Hf2Se4I3Br (P1)

Hf2Se4I3Br was derived from ZrSe2I2 (C2/m; itself a constructed crystal) by replacing Zr by Hf, then replacing 25% of the I by Br in an ordered pattern.

How was it computed?
We optimised the atoms and lattice with plane-wave r2SCAN+D3(BJ) in our DFT code. We then ran G0W0@HSE06 (VASP) on the result.

Computing times, on virtual CPUs of a shared Intel Xeon server
Method | k-points | One run
r2SCAN+D3(BJ) (our DFT code) | 4×4×4 | 4.4 min on 2 CPUs
r2SCAN+D3(BJ)-ATM (our DFT code) | 4×4×4 | 2.7 min on 2 CPUs
RS-DDH (our DFT code) | 2×2×2 | 2.1 min on 1 CPU
HSE06+D3(BJ) (our DFT code) | 3×3×3 | 4 min on 2 CPUs
G0W0@HSE06 (VASP) | 2×2×2 | not given
evGW0@r2SCAN (VASP) | 2×2×2 | not given
One run is the wall time to compute the 10-atom cell from scratch, at fixed geometry with those k-points, plus any analysis of its bands, orbitals and charges, which differs between methods. One run of RS-DDH (our DFT code) leaves out the run for its permittivity. Semilocal runs correct the energies, forces and stresses of HSE06+D3(BJ) (our DFT code) for a coarse k-mesh, and a single run's time leaves them out.

The G0W0@HSE06 k-mesh misses a band edge, which was reached by a step of 0.26 eV along the r2SCAN+D3(BJ) bands. Spin-orbit coupling is left out of the properties listed below, though the crystal holds I. The formation energy's elemental references include the Br2 molecule and the I2 molecule.

Where are the atoms?
data_Hf2Se4I3Br
_symmetry_space_group_name_H-M 'P1'
_symmetry_Int_Tables_number 1
_cell_length_a 7.126
_cell_length_b 7.191
_cell_length_c 7.406
_cell_angle_alpha 80.36
_cell_angle_beta 69.66
_cell_angle_gamma 61.36
loop_
_atom_site_label
_atom_site_fract_x
_atom_site_fract_y
_atom_site_fract_z
Se1 0.8746 0.9991 0.3059
Se2 0.1176 0.0015 0.6879
Se3 0.6852 0.0008 0.1038
Se4 0.3121 0.0015 0.8849
Hf1 0.1318 0.7278 0.9977
Hf2 0.8668 0.2746 0.9977
Br1 0.9763 0.5732 0.7796
I1 0.0336 0.4093 0.2493
I2 0.4433 0.5926 0.2419
I3 0.5586 0.4196 0.7513

What is known of its stability?
At 0 K, r2SCAN+D3(BJ) finds no imaginary vibration at the zone centre. Its r2SCAN+D3(BJ) energy of mixing from HfSe2I2 and HfSe2Br2 in the C2/m structure is +6 meV/atom.

What does the calculation predict?
Property | r2SCAN+D3(BJ) | G0W0@HSE06
Band gap (eV) | 1.54 | 2.59
Formation energy (eV/atom) | −1.169 | n/a
Volume per atom (Å³) | 31.23 | n/a

In r2SCAN+D3(BJ) the gap is nearly direct; the valence edge is mainly Se p and I p; the conduction edge is mainly Hf d and Se p. The self-consistent evGW0@r2SCAN in the program VASP gives a band gap of 2.69 eV. BEEF-vdW in the program VASP disagrees on the volume per atom, giving 34.23 Å³.